Relaxed crystal structures

WOCl4 (I4), relaxed in r2SCAN+rVV10:
{"group": "I4", "cell": {"a": 8.429, "c": 3.901}, "sites": [["W", "2a", 0, 0, 0], ["O", "2a", 0, 0, 0.4438], ["Cl", "8c", 0.0705, 0.7396, 0.9256]]}

WSeBr4 (I4), relaxed in r2SCAN+rVV10:
{"group": "I4", "cell": {"a": 7.984, "c": 5.886}, "sites": [["W", "2a", 0, 0, 0], ["Se", "2a", 0, 0, 0.3761], ["Br", "8c", 0.082, 0.7141, 0.8999]]}

WSBr4 (I4), relaxed in r2SCAN+rVV10:
{"group": "I4", "cell": {"a": 8.019, "c": 5.68}, "sites": [["W", "2a", 0, 0, 0], ["S", "2a", 0, 0, 0.3672], ["Br", "8c", 0.0836, 0.716, 0.8968]]}

WTeBr4 (I4), relaxed in r2SCAN+rVV10:
{"group": "I4", "cell": {"a": 7.964, "c": 6.213}, "sites": [["W", "2a", 0, 0, 0], ["Te", "2a", 0, 0, 0.3898], ["Br", "8c", 0.0755, 0.7108, 0.9055]]}

WSeBr4 (P21), relaxed in r2SCAN+rVV10:
{"group": "P2_1", "cell": {"a": 6.378, "b": 5.997, "c": 9.8, "beta": 106.23}, "sites": [["W", "2a", 0.8424, 0.039, 0.7607], ["Se", "2a", 0.6318, 0.2621, 0.5993], ["Br", "2a", 0.8087, 0.2066, 0.9832], ["Br", "2a", 0.9642, 0.7615, 0.6142], ["Br", "2a", 0.1976, 0.2155, 0.8048], ["Br", "2a", 0.5861, 0.7526, 0.7955]]}

WSeBr4 (Cc), relaxed in r2SCAN:
{"group": "Cc", "cell": {"a": 12.699, "b": 6.537, "c": 10.498, "beta": 112.33}, "sites": [["W", "4a", 0, 0.9438, 0.041], ["Se", "4a", -0.004, 0.7869, 0.2268], ["Br", "4a", 0.8211, 0.8409, 0.8574], ["Br", "4a", 0.1802, 0.1337, 0.125], ["Br", "4a", 0.9076, 0.2718, 0.0431], ["Br", "4a", 0.0947, 0.6943, 0.9472]]}

WSeBr4 (Cc), relaxed in r2SCAN:
{"group": "Cc", "cell": {"a": 6.945, "b": 17.293, "c": 7.485, "beta": 115.33}, "sites": [["W", "4a", 0, 0.1067, 0.356], ["Se", "4a", 0.0741, 0.1535, 0.6536], ["Br", "4a", -0.1466, -0.0223, 0.3811], ["Br", "4a", 0.099, 0.2138, 0.1967], ["Br", "4a", 0.3258, 0.0407, 0.4016], ["Br", "4a", 0.6261, 0.1437, 0.1564]]}

WTeBr4 (Cc), relaxed in r2SCAN+rVV10:
{"group": "Cc", "cell": {"a": 6.816, "b": 16.815, "c": 7.307, "beta": 115.16}, "sites": [["W", "4a", 0, 0.1069, 0.356], ["Te", "4a", 0.0826, 0.1581, 0.6908], ["Br", "4a", 0.8528, 0.9737, 0.3949], ["Br", "4a", 0.0926, 0.2224, 0.2002], ["Br", "4a", 0.3326, 0.0407, 0.4042], ["Br", "4a", 0.6145, 0.1429, 0.158]]}

WSeBr4 (Cc), relaxed in r2SCAN+rVV10:
{"group": "Cc", "cell": {"a": 6.778, "b": 16.623, "c": 7.15, "beta": 115.37}, "sites": [["W", "4a", 0, 0.1079, 0.356], ["Se", "4a", 0.0786, 0.1552, 0.6693], ["Br", "4a", 0.8525, 0.9728, 0.3926], ["Br", "4a", 0.0958, 0.2221, 0.1935], ["Br", "4a", 0.3348, 0.0403, 0.4076], ["Br", "4a", 0.6134, 0.1451, 0.157]]}

WSeBr4 (P-1), relaxed in r2SCAN+rVV10:
{"group": "P-1", "cell": {"a": 6.365, "b": 5.965, "c": 9.794, "alpha": 94.01, "beta": 106.82, "gamma": 93.56}, "sites": [["W", "2i", 0.858, 0.0342, 0.7679], ["Se", "2i", 0.6449, 0.2368, 0.6109], ["Br", "2i", 0.8353, 0.2361, 0.9935], ["Br", "2i", 0.9632, 0.748, 0.6126], ["Br", "2i", 0.2175, 0.2393, 0.8072], ["Br", "2i", 0.5847, 0.745, 0.797]]}

WSeBr4 (Cm), relaxed in r2SCAN+rVV10:
{"group": "Cm", "cell": {"a": 6.593, "b": 12.265, "c": 9.279, "beta": 107.36}, "sites": [["W", "2a", 0.0525, 0, 0.16], ["W", "2a", 0.9405, 0, 0.8362], ["Se", "4b", 0.2758, 0.0927, 0.0097], ["Br", "4b", 0.7873, 0.1424, -0.0102], ["Br", "2a", 0.7752, 0, 0.298], ["Br", "2a", 0.5556, 0, 0.6749], ["Br", "4b", 0.2286, 0.1448, 0.3405], ["Br", "4b", -0.0092, 0.1453, 0.6655]]}
